Relaxed crystal structures

Cs2KAlO3 (C2/m), relaxed in r2SCAN:
{"group": "C2/m", "cell": {"a": 6.856, "b": 11.566, "c": 7.692, "beta": 107.19}, "sites": [["Cs", "4g", 0, 0.2824, 0], ["K", "4h", 0, 0.2344, 0.5], ["Cs", "4i", 0.6583, 0, 0.3529], ["Al", "4i", 0.1183, 0, 0.1685], ["O", "4i", 0.8416, 0, 0.056], ["O", "8j", 0.2115, 0.1256, 0.2974]]}

Cs2KAlO3 (C2/m), relaxed in r2SCAN:
{"group": "C2/m", "cell": {"a": 7.686, "b": 11.652, "c": 6.731, "beta": 104.19}, "sites": [["K", "4g", 0, 0.2491, 0], ["Cs", "4h", 0, 0.1961, 0.5], ["Cs", "4i", 0.6227, 0, 0.3166], ["Al", "4i", 0.1612, 0, 0.1252], ["O", "4i", 0.9317, 0, 0.1542], ["O", "8j", 0.28, 0.1257, 0.2208]]}

Cs3YAs2O6 (P-3m1), relaxed in r2SCAN:
{"group": "P-3m1", "cell": {"a": 6.067, "c": 7.808}, "sites": [["Cs", "1a", 0, 0, 0], ["Cs", "2d", "1/3", "2/3", 0.3021], ["Y", "1b", 0, 0, 0.5], ["As", "2d", "1/3", "2/3", 0.7602], ["O", "6i", 0.1812, 0.8188, 0.663]]}

Cs3YAsO3(AsO4) (P3m1), relaxed in r2SCAN:
{"group": "P3m1", "cell": {"a": 6.041, "c": 8.174}, "sites": [["Cs", "1a", 0, 0, 0], ["Y", "1a", 0, 0, 0.5056], ["Cs", "1b", "1/3", "2/3", 0.2841], ["As", "1b", "1/3", "2/3", 0.7426], ["Cs", "1c", "2/3", "1/3", 0.7122], ["As", "1c", "2/3", "1/3", 0.2682], ["O", "1c", "2/3", "1/3", 0.0639], ["O", "3d", 0.1814, 0.8186, 0.6478], ["O", "3d", 0.8203, 0.1797, 0.3381]]}

Cs3LaAsO3(AsO4) (P3m1), relaxed in r2SCAN:
{"group": "P3m1", "cell": {"a": 6.209, "c": 8.189}, "sites": [["Cs", "1a", 0, 0, 0], ["Cs", "1b", "1/3", "2/3", 0.2998], ["Cs", "1c", "2/3", "1/3", 0.6996], ["La", "1a", 0, 0, 0.4932], ["As", "1b", "1/3", "2/3", 0.7469], ["As", "1c", "2/3", "1/3", 0.2431], ["O", "1b", "1/3", "2/3", 0.9504], ["O", "3d", 0.1845, 0.8155, 0.6737], ["O", "3d", 0.8138, 0.1862, 0.3404]]}

Cs3AcAsO3(AsO4) (P3m1), relaxed in r2SCAN:
{"group": "P3m1", "cell": {"a": 6.287, "c": 8.237}, "sites": [["Cs", "1a", 0, 0, 0], ["Ac", "1a", 0, 0, 0.5077], ["Cs", "1b", "1/3", "2/3", 0.3074], ["As", "1b", "1/3", "2/3", 0.7654], ["Cs", "1c", "2/3", "1/3", 0.7005], ["As", "1c", "2/3", "1/3", 0.2483], ["O", "1c", "2/3", "1/3", 0.0461], ["O", "3d", 0.1884, 0.8116, 0.6679], ["O", "3d", 0.8134, 0.1866, 0.3221]]}
